Relaxed crystal structures

K3LaF6 (P21/c), relaxed in r2SCAN:
{"group": "P2_1/c", "cell": {"a": 6.456, "b": 6.697, "c": 10.967, "beta": 123.4}, "sites": [["K", "2a", 0, 0, 0], ["K", "4e", 0.2148, 0.0564, 0.7378], ["La", "2d", 0.5, 0, 0.5], ["F", "4e", 0.1529, 0.181, 0.4451], ["F", "4e", 0.2325, 0.7249, 0.4127], ["F", "4e", 0.403, 0.0779, 0.2668]]}

Rb2KLaF6 (P21/c), relaxed in r2SCAN:
{"group": "P2_1/c", "cell": {"a": 6.619, "b": 6.833, "c": 11.356, "beta": 124.37}, "sites": [["K", "2a", 0, 0, 0], ["Rb", "4e", 0.2263, 0.052, 0.7458], ["La", "2d", 0.5, 0, 0.5], ["F", "4e", 0.1681, 0.1903, 0.4487], ["F", "4e", 0.2457, 0.7268, 0.4331], ["F", "4e", 0.3772, 0.0518, 0.2658]]}

RbKSr2F6 (Pmc21), relaxed in r2SCAN:
{"group": "Pmc2_1", "cell": {"a": 9.159, "b": 6.428, "c": 6.622}, "sites": [["K", "2a", 0, 0.7355, 0.055], ["Rb", "2b", 0.5, 0.7668, 0.9541], ["Sr", "4c", 0.7549, 0.2494, 0.0038], ["F", "2a", 0, 0.8676, 0.4459], ["F", "2b", 0.5, 0.6583, 0.5361], ["F", "4c", 0.8137, 0.4531, 0.2981], ["F", "4c", 0.7005, 0.048, 0.7083]]}

K2SrHgF6 (P21/c), relaxed in r2SCAN:
{"group": "P2_1/n", "cell": {"a": 6.257, "b": 6.476, "c": 8.892, "beta": 90.9}, "sites": [["Sr", "2a", 0, 0, 0], ["Hg", "2d", 0, 0, 0.5], ["K", "4e", 0.9808, 0.5553, 0.2521], ["F", "4e", 0.1133, 0.9496, 0.2559], ["F", "4e", 0.6967, 0.7916, 0.059], ["F", "4e", 0.7918, 0.2969, 0.062]]}

KHgF3 (R3m), relaxed in r2SCAN:
{"group": "R3m", "cell": {"a": 4.157, "c": 19.391}, "sites": [["Hg", "3a", 0, 0, 0], ["K", "3a", 0, 0, 0.4946], ["F", "3a", 0, 0, 0.1072], ["F", "3a", 0, 0, 0.8933], ["F", "3a", 0, 0, 0.344]]}

KHgF3 (Pmma), relaxed in r2SCAN:
{"group": "Pmma", "cell": {"a": 7.014, "b": 3.49, "c": 6.74}, "sites": [["Hg", "2a", 0, 0, 0], ["K", "2f", 0.25, 0.5, 0.4744], ["F", "2f", 0.25, 0.5, 0.0501], ["F", "4i", 0.9808, 0, 0.3075]]}

KNaHg2F6 (Pmc21), relaxed in r2SCAN:
{"group": "Pmc2_1", "cell": {"a": 8.652, "b": 6.05, "c": 6.119}, "sites": [["Na", "2a", 0, 0.7827, 0.07], ["K", "2b", 0.5, 0.777, 0.9774], ["Hg", "4c", 0.7594, 0.262, 0.0362], ["F", "2a", 0, 0.8708, 0.4338], ["F", "2b", 0.5, 0.6483, 0.5589], ["F", "4c", 0.8162, 0.4102, 0.3846], ["F", "4c", 0.7029, 0.0428, 0.7333]]}

KNaCd2F6 (Pmc21), relaxed in r2SCAN:
{"group": "Pmc2_1", "cell": {"a": 8.474, "b": 5.878, "c": 6.045}, "sites": [["Na", "2a", 0, 0.7651, 0.07], ["K", "2b", 0.5, 0.7729, 0.9691], ["Cd", "4c", 0.7589, 0.2557, 0.0276], ["F", "2a", 0, 0.868, 0.448], ["F", "2b", 0.5, 0.6652, 0.5436], ["F", "4c", 0.8155, 0.4239, 0.3493], ["F", "4c", 0.7099, 0.0557, 0.7231]]}
